Relaxed structures from a DFT study of C on N's site next to Ti on Si's site in Si3N4 (P63/m); on the N site with 3 Si at 1.73 to 1.74 Å

They can include metastable forms, forms that only their symmetry keeps from distorting, and reference structures, such as a clean host or a free molecule. Many lattices were held, and may come from another functional. Learned potentials proposed many of the starting structures, and made any amorphous part.

A supercell with the defect (1 C, 95 N, 71 Si and 1 Ti atoms, charge -1), relaxed in r2SCAN:
168
Lattice="0 -13.173 0 11.4082 -6.5865 0 -3.8027 6.5865 11.6245" pbc="T T T"
Si 11.163 -17.1 0.727
N 8.617 -15.351 0.721
Si 5.385 -14.692 0.718
Si 10.019 -14.333 0.724
N 5.182 -12.972 0.719
N 1.35 -11.216 0.727
N 8.988 -11.177 0.726
Si 7.357 -10.543 0.723
N 7.455 -8.863 0.723
N -0.013 -8.79 0.73
N 4.756 -8.737 0.732
Ti 9.257 -8.223 0.727
Si 1.58 -8.131 0.736
Si 6.195 -7.741 0.729
N 1.435 -6.405 0.734
C 8.993 -6.386 0.728
N 5.186 -4.607 0.728
Si 3.6 -3.915 0.731
N 0.997 -2.189 0.728
N 3.791 -2.197 0.725
Si 2.4 -1.162 0.727
N 10.376 -17.553 2.207
Si 7.812 -15.852 2.177
N 6.232 -15.129 2.163
N 2.378 -13.386 2.184
N 9.995 -13.378 2.174
Si 5.161 -12.028 2.175
Si 2.19 -11.659 2.18
Si 9.826 -11.648 2.18
N 3.785 -10.983 2.178
N 6.582 -11.049 2.189
Si 3.995 -9.264 2.182
N 2.404 -8.579 2.196
N 6.154 -6.792 2.188
Si 1.402 -5.455 2.182
Si 8.982 -5.444 2.202
Si 6.016 -5.067 2.186
N 0.025 -4.426 2.183
N 2.792 -4.418 2.182
N 7.59 -4.378 2.229
Si 0.25 -2.713 2.229
N 10.104 -8.653 2.382
N 8.622 -15.337 3.626
Si 5.4 -14.692 3.614
Si 10.023 -14.323 3.63
N 5.188 -12.973 3.626
N 1.365 -11.204 3.64
N 8.978 -11.217 3.633
Si -0.219 -10.491 3.644
Si 7.397 -10.501 3.624
N 4.819 -8.77 3.631
N 7.608 -8.783 3.646
Si 1.586 -8.113 3.646
Si 6.223 -7.744 3.629
N 1.425 -6.389 3.641
N 5.174 -4.615 3.64
Si 3.594 -3.911 3.637
N 3.816 -2.197 3.625
Si 2.438 -1.157 3.643
N -0.005 -8.774 3.653
Si 9.211 -8.101 3.699
N 9.016 -6.377 3.69
N 1.078 -2.214 3.671
Si 5.18 -12.013 5.069
Si 2.208 -11.652 5.088
N 3.799 -10.975 5.078
N 6.586 -10.997 5.077
Si 4.016 -9.261 5.085
N 2.43 -8.56 5.093
N -1.403 -6.788 5.084
N 6.191 -6.791 5.085
Si 1.383 -5.431 5.086
Si 8.988 -5.427 5.116
Si -1.592 -5.065 5.084
Si 6.014 -5.066 5.087
N 0.001 -4.392 5.089
N 2.787 -4.414 5.089
N 7.604 -4.387 5.109
Si 0.218 -2.674 5.107
Si 7.82 -2.673 5.075
N 6.239 -1.965 5.057
N 2.394 -0.203 5.093
N -1.022 2.187 5.104
N -1.362 -1.965 5.152
N 8.635 -15.348 6.523
N 5.208 -12.963 6.51
N 1.374 -11.203 6.542
N 8.977 -11.204 6.535
Si -0.209 -10.495 6.549
Si 7.395 -10.492 6.528
N 0.005 -8.779 6.549
N 4.825 -8.759 6.535
N 7.609 -8.776 6.543
Si 1.595 -8.105 6.542
Si -1.376 -7.739 6.534
Si 6.227 -7.737 6.537
N 1.41 -6.381 6.536
N 5.176 -4.617 6.54
Si 3.593 -3.91 6.539
N 3.806 -2.193 6.523
Si 5.398 -1.512 6.499
Si 2.425 -1.154 6.546
Si 9.201 -8.099 6.576
N 9.013 -6.376 6.57
N 1.029 -2.181 6.56
N 6.242 -1.964 7.924
Si 5.185 -12.014 7.964
N 3.802 -10.974 7.968
N 6.583 -10.985 7.974
Si 4.018 -9.261 7.987
N 2.436 -8.551 7.99
N -1.405 -6.789 7.986
N 6.198 -6.787 7.989
Si 1.378 -5.431 7.987
Si -1.596 -5.065 7.99
Si 6.014 -5.064 7.992
N -0.003 -4.392 7.99
N 2.784 -4.415 7.989
N 7.605 -4.388 8.003
Si 0.213 -2.677 8.007
Si 7.822 -2.671 7.974
N -1.372 -1.975 8.017
N 2.388 -0.206 7.997
Si -2.421 1.161 8.013
Si 2.212 1.52 7.994
N -1.016 2.176 8
Si 7.386 -10.489 9.434
N 0.015 -8.784 9.447
N 4.817 -8.75 9.438
N 7.6 -8.772 9.433
Si 1.6 -8.106 9.441
Si -1.362 -7.744 9.435
Si 6.218 -7.734 9.443
N 1.387 -6.387 9.432
N -2.438 -4.618 9.438
N 5.174 -4.63 9.442
Si 3.593 -3.917 9.445
N 3.804 -2.198 9.424
Si 5.406 -1.516 9.377
N 5.213 0.209 9.39
N 1.372 1.972 9.441
Si -0.207 2.675 9.449
N -2.725 4.375 9.409
N 1.018 -2.188 9.459
Si -2.217 -1.524 9.457
Si 2.42 -1.159 9.453
N -2.38 0.199 9.456
N 6.3 -2.066 10.695
N 3.788 -10.965 10.847
Si 5.18 -12.031 10.878
N 6.574 -10.967 10.872
Si 4.01 -9.265 10.889
N 2.43 -8.542 10.895
N -1.423 -6.8 10.894
N 6.19 -6.791 10.9
Si 1.358 -5.443 10.887
Si -1.613 -5.073 10.898
Si 6.022 -5.061 10.895
N 2.78 -4.464 10.88
N -0.018 -4.398 10.895
N 7.63 -4.424 10.905
Si 0.192 -2.679 10.906
Si 7.855 -2.712 10.851
N -1.398 -1.993 10.903
N 2.351 -0.206 10.894
Si -2.402 1.133 10.912
Si 2.214 1.519 10.895
N -1.011 2.169 10.904
